Relaxed crystal structures

MgZn2 (P63/mmc), relaxed in r2SCAN:
{"group": "P6_3/mmc", "cell": {"a": 5.131, "c": 8.426}, "sites": [["Mg", "4f", "1/3", "2/3", 0.0625], ["Zn", "2a", 0, 0, 0], ["Zn", "6h", 0.8306, 0.6612, 0.25]]}

MgCuAl (Cmcm), relaxed in r2SCAN:
{"group": "Cmcm", "cell": {"a": 5.108, "b": 8.714, "c": 8.376}, "sites": [["Mg", "8f", 0, 0.3355, 0.0663], ["Al", "4a", 0, 0, 0], ["Al", "4c", 0, 0.819, 0.25], ["Cu", "8g", 0.2511, 0.0765, 0.25]]}

Sc2MgCu2 (P4/mbm), relaxed in r2SCAN:
{"group": "P4/mbm", "cell": {"a": 7.389, "c": 3.336}, "sites": [["Sc", "4h", 0.164, 0.664, 0.5], ["Cu", "4g", 0.3737, 0.8737, 0], ["Mg", "2a", 0, 0, 0]]}

MgZrCu2 (Fm-3m), relaxed in r2SCAN:
{"group": "Fm-3m", "cell": {"a": 6.347}, "sites": [["Zr", "4a", 0, 0, 0], ["Mg", "4b", 0.5, 0.5, 0.5], ["Cu", "8c", 0.25, 0.25, 0.25]]}

MgZrCu2 (P4/mmm), no spin, relaxed in r2SCAN:
{"group": "P4/mmm", "cell": {"a": 4.63, "c": 3.051}, "sites": [["Zr", "1a", 0, 0, 0], ["Mg", "1c", 0.5, 0.5, 0], ["Cu", "2e", 0, 0.5, 0.5]]}

Sc2MgCu2 (Cmmm), relaxed in r2SCAN:
{"group": "Cmmm", "cell": {"a": 4.214, "b": 13.541, "c": 3.257}, "sites": [["Sc", "4j", 0, 0.3589, 0.5], ["Cu", "4i", 0, 0.1985, 0], ["Mg", "2a", 0, 0, 0]]}

Sc2MgCu2 (C2/m), no spin, relaxed in r2SCAN:
{"group": "C2/m", "cell": {"a": 13.567, "b": 4.206, "c": 3.262, "beta": 91.84}, "sites": [["Sc", "4i", 0.3586, 0, 0.5057], ["Cu", "4i", 0.1983, 0, 0.9946], ["Mg", "2a", 0, 0, 0]]}

MgCuGa (Imma), relaxed in r2SCAN:
{"group": "Imma", "cell": {"a": 5.082, "b": 5.179, "c": 7.003}, "sites": [["Mg", "4e", 0, 0.25, 0.6196], ["Ga", "4a", 0, 0, 0], ["Cu", "4c", 0.25, 0.25, 0.25]]}

ScMgCuHg (F-43m), relaxed in r2SCAN:
{"group": "F-43m", "cell": {"a": 6.635}, "sites": [["Sc", "4a", 0, 0, 0], ["Mg", "4b", 0.5, 0.5, 0.5], ["Cu", "4c", 0.25, 0.25, 0.25], ["Hg", "4d", 0.75, 0.75, 0.75]]}

ScMgCuHg (P4/nmm), no spin, relaxed in r2SCAN:
{"group": "P4/nmm", "origin": 1, "cell": {"a": 4.623, "c": 6.818}, "sites": [["Cu", "2a", 0, 0, 0], ["Hg", "2b", 0, 0, 0.5], ["Sc", "2c", 0, 0.5, 0.223], ["Mg", "2c", 0, 0.5, 0.7729]]}

Mg3ZrCu2Hg2 (P4mm), relaxed in r2SCAN:
{"group": "P4mm", "cell": {"a": 4.495, "c": 7.188}, "sites": [["Cu", "2c", 0.5, 0, 0], ["Hg", "2c", 0.5, 0, 0.5055], ["Zr", "1a", 0, 0, 0.223], ["Mg", "1b", 0.5, 0.5, 0.2176], ["Mg", "1a", 0, 0, 0.7768], ["Mg", "1b", 0.5, 0.5, 0.7883]]}

ScMgCu (P-62m), no spin, relaxed in r2SCAN:
{"group": "P-62m", "cell": {"a": 7.166, "c": 3.764}, "sites": [["Sc", "3g", 0.5883, 0, 0.5], ["Mg", "3f", 0.251, 0, 0], ["Cu", "2c", "1/3", "2/3", 0], ["Cu", "1b", 0, 0, 0.5]]}

LuMgCu (P-62m), no spin, relaxed in r2SCAN:
{"group": "P-62m", "cell": {"a": 7.283, "c": 3.928}, "sites": [["Lu", "3g", 0.5867, 0, 0.5], ["Mg", "3f", 0.2447, 0, 0], ["Cu", "2c", "1/3", "2/3", 0], ["Cu", "1b", 0, 0, 0.5]]}

LuY2Mg3Cu3 (Amm2), relaxed in r2SCAN:
{"group": "Amm2", "cell": {"a": 3.944, "b": 12.821, "c": 7.436}, "sites": [["Lu", "2b", 0.5, 0, 0.587], ["Y", "4e", 0.5, 0.2927, 0.7081], ["Mg", "2a", 0, 0, 0.2447], ["Mg", "4d", 0, 0.1204, 0.878], ["Cu", "4d", 0, 0.3368, 0.0022], ["Cu", "2b", 0.5, 0, -0.0033]]}
